Relaxed structures from a DFT study of C on As's site at the antiphase boundary on (110) in GaAs (F-43m); after sliding sideways from the ideal structure

They can include metastable forms, forms that only their symmetry keeps from distorting, and reference structures, such as a clean host or a free molecule. Many lattices were held, and may come from another functional. Learned potentials proposed many of the starting structures, and made any amorphous part.

A periodic cell with the fault and a point defect at one site (107 As, 1 C and 108 Ga atoms, charge -1), relaxed in r2SCAN:
216
Lattice="0 11.3437 0 -12.0318 0 0 0 0 36.1827" pbc="T T T"
Ga -10.026 2.996 0.972
Ga -6.015 2.996 0.97
Ga -2.005 2.996 0.97
As -8.021 4.416 0.956
As -4.01 4.417 0.956
As 0 4.416 0.956
Ga -10.026 8.668 0.969
Ga -6.016 8.668 0.97
Ga -2.004 8.668 0.97
As -8.021 10.089 0.957
As -4.01 10.088 0.956
As 0.001 10.089 0.957
Ga -8.022 0.159 2.965
Ga -4.011 0.158 2.963
Ga 0 0.159 2.965
As -10.027 1.581 2.993
As -6.016 1.58 2.987
As -2.005 1.58 2.987
Ga -8.022 5.831 2.963
Ga -4.011 5.833 2.963
Ga 0.001 5.831 2.963
As -10.027 7.253 2.987
As -6.017 7.253 2.988
As -2.004 7.253 2.988
Ga -10.027 3.017 5.007
Ga -6.016 3.018 4.996
Ga -2.006 3.018 4.996
As -8.022 4.431 4.968
As -4.011 4.433 4.969
As 0 4.431 4.969
Ga -10.027 8.689 4.998
Ga -6.018 8.69 4.999
Ga -2.004 8.69 4.999
As -8.023 10.106 4.973
As -4.011 10.103 4.97
As 0.001 10.106 4.973
As -10.027 1.505 6.986
As -6.015 1.503 6.967
As -2.007 1.503 6.967
As -10.027 7.169 6.965
As -6.018 7.171 6.969
As -2.004 7.171 6.968
Ga -8.021 0.045 7.081
Ga -4.011 0.042 7.076
Ga -0.001 0.045 7.082
Ga -8.022 5.708 7.078
Ga -4.011 5.713 7.077
Ga 0 5.708 7.078
Ga -8.024 4.211 8.976
Ga -4.012 4.222 8.978
Ga 0 4.21 8.977
Ga -8.024 9.89 8.976
Ga -4.011 9.887 8.973
Ga 0.001 9.888 8.976
As -10.027 2.755 9.106
As -6.014 2.755 9.079
As -2.01 2.755 9.079
As -10.027 8.43 9.07
As -6.018 8.432 9.075
As -2.005 8.431 9.075
Ga -10.027 6.913 11.047
Ga -10.028 1.241 11.112
Ga -6.013 1.23 11.057
Ga -2.01 1.23 11.058
As -12.03 5.497 11.068
As -8.024 5.498 11.068
As -4.012 5.512 11.074
Ga -6.027 6.919 11.06
Ga -1.995 6.918 11.061
As -4.012 11.148 11.08
As -8.024 11.169 11.074
As 0.001 11.169 11.074
As -6.025 2.673 13.045
As -1.998 2.673 13.045
As -10.028 8.351 13.046
As -10.027 2.66 13.133
Ga -12.012 4.092 13.077
Ga -8.042 4.092 13.077
Ga -4.011 4.077 13.064
As -6.049 8.342 13.074
As -1.975 8.342 13.074
Ga -4.012 9.729 13.09
Ga -12.008 9.801 13.108
Ga -8.048 9.801 13.107
Ga -10.027 6.9 15.043
Ga -6.026 1.241 15.068
Ga -1.997 1.241 15.068
As -11.992 5.436 15.113
As -8.061 5.436 15.112
As -4.011 5.498 15.055
Ga -6.052 6.87 15.072
Ga -1.97 6.87 15.072
As -11.975 11.25 15.093
As -8.08 11.25 15.092
As -4.011 11.177 15.057
Ga -10.027 1.479 15.372
C -10.026 2.668 17.042
As -6.086 2.692 17.042
As -1.936 2.692 17.042
Ga -11.708 3.849 17.042
Ga -8.344 3.85 17.042
Ga -4.01 4.064 17.041
As -10.027 8.342 17.042
As -6.028 8.335 17.041
As -1.994 8.335 17.041
Ga -4.011 9.739 17.041
Ga -8.022 9.773 17.041
Ga 0 9.773 17.042
Ga -10.026 1.478 18.712
Ga -6.025 1.241 19.015
Ga -1.996 1.241 19.015
As -11.992 5.436 18.971
As -8.061 5.437 18.971
As -4.011 5.499 19.028
Ga -10.027 6.9 19.041
Ga -6.052 6.871 19.011
Ga -1.969 6.871 19.011
As -11.974 11.25 18.991
As -8.079 11.249 18.99
As -4.011 11.177 19.026
As -10.026 2.66 20.951
As -6.024 2.674 21.038
As -1.997 2.674 21.038
Ga -12.011 4.093 21.006
Ga -8.042 4.093 21.006
Ga -4.011 4.079 21.019
As -6.048 8.343 21.009
As -1.973 8.342 21.009
As -10.027 8.352 21.038
Ga -4.01 9.729 20.993
Ga -12.007 9.802 20.977
Ga -8.046 9.802 20.976
Ga -10.026 1.242 22.972
Ga -6.012 1.232 23.026
Ga -2.009 1.232 23.026
As -12.03 5.499 23.015
As -8.024 5.5 23.015
As -4.011 5.513 23.009
Ga -10.027 6.915 23.037
Ga -6.027 6.921 23.023
Ga -1.995 6.92 23.024
As -4.01 11.15 23.003
As -12.03 11.17 23.01
As -8.022 11.171 23.009
As -10.026 2.757 24.978
As -6.013 2.757 25.004
As -2.009 2.757 25.005
As -10.026 8.432 25.015
As -6.017 8.433 25.008
As -2.004 8.433 25.009
Ga -12.03 4.213 25.107
Ga -8.022 4.214 25.107
Ga -4.011 4.224 25.105
Ga -12.03 9.892 25.109
Ga -8.022 9.892 25.108
Ga -4.011 9.89 25.11
Ga -8.02 0.048 27.002
Ga -4.011 0.045 27.007
Ga 0 0.049 27.003
Ga -8.021 5.711 27.006
Ga -4.011 5.716 27.006
Ga 0 5.711 27.006
As -10.026 1.508 27.097
As -6.014 1.506 27.117
As -2.007 1.506 27.117
As -10.026 7.172 27.12
As -6.018 7.174 27.116
As -2.003 7.174 27.116
Ga -10.026 3.02 29.077
Ga -6.015 3.021 29.088
Ga -2.006 3.021 29.088
As -8.021 4.434 29.116
As -4.011 4.436 29.115
As 0 4.434 29.116
Ga -10.026 8.693 29.087
Ga -6.017 8.693 29.086
Ga -2.004 8.693 29.085
As -8.022 10.109 29.111
As -4.01 10.106 29.114
As 0.001 10.109 29.111
Ga -8.022 0.162 31.12
Ga -4.01 0.161 31.121
Ga 0.001 0.162 31.12
As -10.026 1.584 31.091
As -6.015 1.582 31.097
As -2.005 1.582 31.097
Ga -8.022 5.834 31.122
Ga -4.01 5.836 31.121
Ga 0.001 5.834 31.122
As -10.026 7.256 31.098
As -6.017 7.255 31.096
As -2.004 7.256 31.096
Ga -10.026 2.997 33.113
Ga -6.015 2.997 33.115
Ga -2.006 2.998 33.115
As -8.021 4.418 33.128
As -4.011 4.419 33.128
As 0 4.418 33.128
Ga -10.026 8.67 33.116
Ga -6.016 8.67 33.115
Ga -2.005 8.67 33.115
As -8.021 10.091 33.127
As -4.011 10.09 33.128
As 0 10.091 33.127
Ga -8.021 0.161 35.134
Ga -4.01 0.16 35.134
Ga 0 0.161 35.134
As -10.026 1.583 35.134
As -6.015 1.582 35.134
As -2.005 1.582 35.133
Ga -8.021 5.832 35.134
Ga -4.01 5.833 35.134
Ga 0.001 5.831 35.133
As -10.026 7.254 35.134
As -6.016 7.254 35.134
As -2.004 7.254 35.133
